Relaxed point defects in Er2Sn2O7 (Fd-3m)

Each is one defect in a periodic cell, named by the atoms that it adds and removes. Nearby atoms may have rearranged, and its site needn't be the most stable one. Unless it was free, the lattice is the bulk crystal's, which may come from another functional.

One O vacancy (Er16O55Sn16), relaxed in r2SCAN:
87
Lattice="0 10.3263 0 -10.3263 0 0 0 0 10.3263" pbc="T T T"
Er -10.313 0.006 0.003
Sn -7.699 7.79 0.029
Er -2.612 7.776 0.013
Sn -5.105 0.187 0.185
O -1.228 3.854 0.902
O -6.476 9.172 1.022
O -9.02 4.279 1.244
O -8.964 1.292 1.289
O -1.681 1.292 1.289
O -3.815 3.594 1.253
O -6.767 6.455 1.289
O -3.878 6.455 1.289
O -0.962 6.455 1.289
O -9.02 8.63 1.335
O -3.815 9.316 1.326
O -6.476 3.738 1.557
O -1.228 9.055 1.677
Sn -5.105 2.396 2.394
Er -10.313 2.578 2.575
Sn -7.699 5.119 2.55
Er -2.612 5.134 2.566
Sn -0.001 7.697 2.594
Er -5.139 7.754 2.586
Sn -2.548 10.303 2.604
Er -7.893 10.205 2.703
O -9.021 6.401 3.484
O -3.815 1.255 3.591
O -6.476 1.559 3.735
O -8.641 3.813 3.811
O -4.306 3.797 3.794
O -1.228 0.904 3.852
O -1.289 3.858 3.856
O -6.453 6.059 3.865
O -1.279 6.807 3.893
O -9.403 8.991 3.916
O -6.454 8.996 3.911
O -3.499 9.013 3.895
O -3.855 6.422 4.227
O -9.02 1.246 4.277
Sn -7.699 2.553 5.117
Er -2.612 2.568 5.132
Sn -5.151 5.122 5.12
Er -10.324 5.152 5.149
Er -7.706 7.709 5.198
Sn -2.581 7.731 5.177
Er -5.139 10.322 5.154
Sn -0.001 10.313 5.21
O -6.453 3.867 6.056
O -1.279 9.014 6.101
O -9.021 3.487 6.399
O -3.855 4.229 6.42
O -6.767 1.292 6.452
O -3.878 1.292 6.452
O -0.962 1.292 6.452
O -9.042 6.455 6.452
O -6.05 6.455 6.452
O -1.649 6.455 6.452
O -3.855 8.68 6.485
O -9.021 9.423 6.506
O -1.279 3.895 6.804
O -6.453 9.043 6.849
Sn -0.001 2.597 7.695
Er -7.706 5.201 7.707
Sn -2.581 5.179 7.728
Sn -7.699 0.031 7.788
Er -2.612 0.015 7.773
Er -5.139 2.588 7.751
Er -10.324 7.758 7.756
Sn -5.151 7.788 7.785
O -9.02 1.337 8.628
O -3.855 6.488 8.678
O -9.403 3.918 8.989
O -6.454 3.914 8.994
O -3.499 3.897 9.01
O -1.279 6.103 9.012
O -6.453 6.851 9.04
O -1.289 9.051 9.049
O -1.228 1.679 9.053
O -8.641 9.097 9.094
O -4.306 9.113 9.111
O -6.476 1.024 9.17
O -3.815 1.328 9.314
O -9.021 6.508 9.421
Er -7.893 2.705 10.202
Sn -2.548 2.607 10.301
Er -5.139 5.156 10.319
Sn -0.001 5.212 10.31
